Relaxed surfaces of Co9Ge4B2 (I-42m)

Miller indices refer to the conventional cell with roughly a = 8.7 Å, c = 4.3 Å. A slab's termination, or an adsorbate's site, needn't be the most stable one. Unless it was free, the lattice is the bulk crystal's, which may come from another functional.

A (110) slab with H added as an adsorbate (B8Co36Ge16H, net moment 26.7 μB), relaxed in RPBE with the first 36 atoms held:
61
Lattice="2.1787 6.2077 0 -8.7147 0 0 0 0 25.0296" pbc="T T F"
Ge -5.714 1.955 5.692
Ge -1.356 1.955 5.692
Ge -3.535 4.252 5.692
Ge 0.822 4.252 5.692
Co -4.56 0 6.034
Co -0.202 0 6.034
Co -7.672 2.357 7.147
Co -3.315 2.357 7.147
Co -5.493 3.851 7.147
Co -1.136 3.851 7.147
Ge -7.28 0 7.603
Ge -2.923 0 7.603
Co -5.427 1.444 8.134
Co -1.07 1.444 8.134
Co -3.248 4.764 8.134
Co 1.109 4.764 8.134
B -6.536 3.104 8.864
B -4.357 3.104 8.864
B -2.179 3.104 8.864
B 0 3.104 8.864
Co -7.603 1.406 9.612
Co -3.246 1.406 9.612
Co -5.425 4.802 9.612
Co -1.067 4.802 9.612
Ge -5.219 0 10.078
Ge -0.861 0 10.078
Co -5.469 2.356 10.562
Co -1.111 2.356 10.562
Co -3.29 3.852 10.562
Co 1.067 3.852 10.562
Co -6.536 0 11.968
Co -2.179 0 11.968
Ge -7.853 1.889 11.968
Ge -3.496 1.889 11.968
Ge -5.675 4.318 11.968
Ge -1.317 4.318 11.968
Co -5.465 2.332 13.37
Co -1.095 2.347 13.381
Co -3.266 3.82 13.43
Co 1.088 3.835 13.403
Ge -3.1 6.179 13.898
Ge 1.268 6.193 13.886
Co -7.588 1.33 14.315
Co -3.225 1.323 14.317
Co -5.392 4.856 14.322
Co -1.039 4.863 14.326
B -4.405 3.044 15.018
B -6.483 3.108 15.035
B -2.116 3.106 15.043
B 0.004 3.074 15.032
Co -5.424 1.333 15.873
Co -1.065 1.356 15.874
Co -3.215 4.843 15.914
Co 1.151 4.832 15.884
Ge -7.608 0.002 16.508
Ge -1.013 6.204 16.517
Co -7.582 2.44 16.594
Co -3.237 2.433 16.577
Co -5.385 3.762 16.649
Co -1.023 3.756 16.624
H -3.772 3.835 17.342

A (110) slab with H added as an adsorbate (B8Co36Ge16H, net moment 26.7 μB), relaxed in RPBE with the first 36 atoms held:
61
Lattice="2.1787 6.2077 0 -8.7147 0 0 0 0 25.0296" pbc="T T F"
Ge -5.714 1.955 5.692
Ge -1.356 1.955 5.692
Ge -3.535 4.252 5.692
Ge 0.822 4.252 5.692
Co -4.56 0 6.034
Co -0.202 0 6.034
Co -7.672 2.357 7.147
Co -3.315 2.357 7.147
Co -5.493 3.851 7.147
Co -1.136 3.851 7.147
Ge -7.28 0 7.603
Ge -2.923 0 7.603
Co -5.427 1.444 8.134
Co -1.07 1.444 8.134
Co -3.248 4.764 8.134
Co 1.109 4.764 8.134
B -6.536 3.104 8.864
B -4.357 3.104 8.864
B -2.179 3.104 8.864
B 0 3.104 8.864
Co -7.603 1.406 9.612
Co -3.246 1.406 9.612
Co -5.425 4.802 9.612
Co -1.067 4.802 9.612
Ge -5.219 0 10.078
Ge -0.861 0 10.078
Co -5.469 2.356 10.562
Co -1.111 2.356 10.562
Co -3.29 3.852 10.562
Co 1.067 3.852 10.562
Co -6.536 0 11.968
Co -2.179 0 11.968
Ge -7.853 1.889 11.968
Ge -3.496 1.889 11.968
Ge -5.675 4.318 11.968
Ge -1.317 4.318 11.968
Co -5.446 2.365 13.404
Co -1.092 2.366 13.396
Co -3.272 3.846 13.393
Co 1.081 3.851 13.396
Ge -5.27 0 13.887
Ge -0.913 0.005 13.888
Co -7.578 1.346 14.32
Co -3.214 1.336 14.321
Co -5.4 4.869 14.321
Co -1.049 4.877 14.321
B -6.523 3.125 15.032
B -4.331 3.085 15.042
B -2.161 3.122 15.036
B 0.021 3.097 15.041
Co -5.397 1.348 15.87
Co -1.021 1.378 15.885
Co -3.265 4.829 15.875
Co 1.111 4.862 15.871
Ge -7.566 0.006 16.514
Ge -3.214 0.002 16.527
Co -7.565 2.439 16.624
Co -3.218 2.436 16.61
Co -5.436 3.779 16.624
Co -1.067 3.773 16.608
H -6.512 3.127 17.695
